Relaxed crystal structures

Rb2NaRuCl6 (P-3m1), relaxed in r2SCAN+rVV10:
{"group": "P-3m1", "cell": {"a": 6.951, "c": 6.405}, "sites": [["Rb", "2d", "1/3", "2/3", 0.2915], ["Na", "1a", 0, 0, 0], ["Ru", "1b", 0, 0, 0.5], ["Cl", "6i", 0.1623, 0.8377, 0.7135]]}

Rb2MnCl6 (Fm-3m), relaxed in r2SCAN+rVV10:
{"group": "Fm-3m", "cell": {"a": 9.745}, "sites": [["Rb", "8c", 0.25, 0.25, 0.25], ["Mn", "4a", 0, 0, 0], ["Cl", "24e", 0.2339, 0, 0]]}

Rb2ReCl6 (Fm-3m), relaxed in r2SCAN+rVV10:
{"group": "Fm-3m", "cell": {"a": 9.881}, "sites": [["Rb", "8c", 0.25, 0.25, 0.25], ["Re", "4a", 0, 0, 0], ["Cl", "24e", 0.2392, 0, 0]]}

Rb2TcNCl5 (I4/mmm), relaxed in r2SCAN+rVV10:
{"group": "I4/mmm", "cell": {"a": 6.994, "c": 19.718}, "sites": [["Rb", "4c", 0, 0.5, 0], ["Rb", "4d", 0, 0.5, 0.25], ["Tc", "4e", 0, 0, 0.1234], ["N", "4e", 0, 0, 0.0293], ["Cl", "4e", 0, 0, 0.2438], ["Cl", "16m", 0.2419, 0.2419, 0.1227]]}

Rb2WNCl5 (I4/mmm), relaxed in r2SCAN+rVV10:
{"group": "I4/mmm", "cell": {"a": 7.024, "c": 19.812}, "sites": [["Rb", "4c", 0, 0.5, 0], ["Rb", "4d", 0, 0.5, 0.25], ["W", "4e", 0, 0, 0.1213], ["N", "4e", 0, 0, 0.0308], ["Cl", "4e", 0, 0, 0.2434], ["Cl", "16m", 0.2436, 0.2436, 0.1249]]}

Rb2VNCl5 (I4/mmm), relaxed in r2SCAN+rVV10:
{"group": "I4/mmm", "cell": {"a": 6.988, "c": 19.657}, "sites": [["Rb", "4c", 0, 0.5, 0], ["Rb", "4d", 0, 0.5, 0.25], ["V", "4e", 0, 0, 0.128], ["N", "4e", 0, 0, 0.0284], ["Cl", "4e", 0, 0, 0.246], ["Cl", "16m", 0.2379, 0.2379, 0.1202]]}

RbReNCl5 (P-1), relaxed in r2SCAN+rVV10:
{"group": "P-1", "cell": {"a": 6.045, "b": 9.283, "c": 7.735, "alpha": 104.58, "beta": 76.13, "gamma": 108.22}, "sites": [["Rb", "2i", 0.4024, 0.2491, 0.6851], ["Re", "2i", 0.8835, 0.2327, 0.1916], ["N", "2i", 0.9737, 0.0533, 0.0441], ["Cl", "2i", 0.7728, 0.4461, 0.3708], ["Cl", "2i", 0.9254, 0.158, 0.45], ["Cl", "2i", 0.8446, 0.2965, 0.9297], ["Cl", "2i", 0.2803, 0.3747, 0.1508], ["Cl", "2i", 0.4894, 0.0832, 0.2341]]}

RbReNCl5 (I4/mmm), relaxed in r2SCAN+rVV10:
{"group": "I4/mmm", "cell": {"a": 7.068, "c": 19.443}, "sites": [["Rb", "4d", 0, 0.5, 0.25], ["Re", "4e", 0, 0, 0.1278], ["N", "4e", 0, 0, 0.0292], ["Cl", "4e", 0, 0, 0.2481], ["Cl", "16m", 0.234, 0.234, 0.1286]]}

Rb2AgCuCl6 (Fm-3m), relaxed in r2SCAN+rVV10:
{"group": "Fm-3m", "cell": {"a": 9.857}, "sites": [["Rb", "8c", 0.25, 0.25, 0.25], ["Cu", "4a", 0, 0, 0], ["Ag", "4b", 0.5, 0.5, 0.5], ["Cl", "24e", 0.2411, 0, 0]]}

RbReN3Cl5 (I4/mmm), relaxed in r2SCAN+rVV10:
{"group": "I4/mmm", "cell": {"a": 7.08, "c": 19.56}, "sites": [["Rb", "4d", 0, 0.5, 0.25], ["Re", "4e", 0, 0, 0.1269], ["N", "4e", 0, 0, 0.0293], ["N", "8j", 0.0774, 0.5, 0], ["Cl", "4e", 0, 0, 0.2472], ["Cl", "16m", 0.2333, 0.2333, 0.1301]]}

RbReN3Cl5 (Immm), relaxed in r2SCAN+rVV10:
{"group": "Immm", "cell": {"a": 8.439, "b": 7.132, "c": 17.307}, "sites": [["Rb", "4j", 0.5, 0, 0.2258], ["Re", "4i", 0, 0, 0.1447], ["N", "4i", 0, 0, 0.0327], ["N", "4j", 0.5, 0, 0.0316], ["N", "4f", 0.4351, 0.5, 0], ["Cl", "4i", 0, 0, 0.2776], ["Cl", "16o", 0.196, 0.2333, 0.1416]]}

RbReN3Cl5 (P-1), relaxed in r2SCAN+rVV10:
{"group": "P-1", "cell": {"a": 6.273, "b": 9.129, "c": 9.306, "alpha": 71.74, "beta": 109.85, "gamma": 109.04}, "sites": [["Rb", "2i", 0.0148, 0.3205, 0.3454], ["Re", "2i", 0.2119, 0.8322, 0.2364], ["N", "2i", 0.0522, 0.9621, 0.0526], ["N", "2i", 0.3252, 0.3233, 0.1345], ["N", "2i", 0.5111, 0.3468, 0.1437], ["Cl", "2i", 0.3881, 0.6695, 0.4651], ["Cl", "2i", 0.5758, 0.9885, 0.208], ["Cl", "2i", 0.8465, 0.6682, 0.2703], ["Cl", "2i", 0.1997, 0.9899, 0.3884], ["Cl", "2i", 0.2164, 0.6676, 0.0897]]}

RbReN3Cl5 (Immm), relaxed in r2SCAN+rVV10:
{"group": "Immm", "cell": {"a": 7.092, "b": 8.297, "c": 17.652}, "sites": [["Rb", "4i", 0, 0, 0.2278], ["Re", "4j", 0.5, 0, 0.3582], ["N", "4i", 0, 0, 0.031], ["N", "4j", 0.5, 0, 0.031], ["N", "4j", 0.5, 0, 0.468], ["Cl", "4j", 0.5, 0, 0.2281], ["Cl", "16o", 0.2349, 0.3008, 0.1393]]}
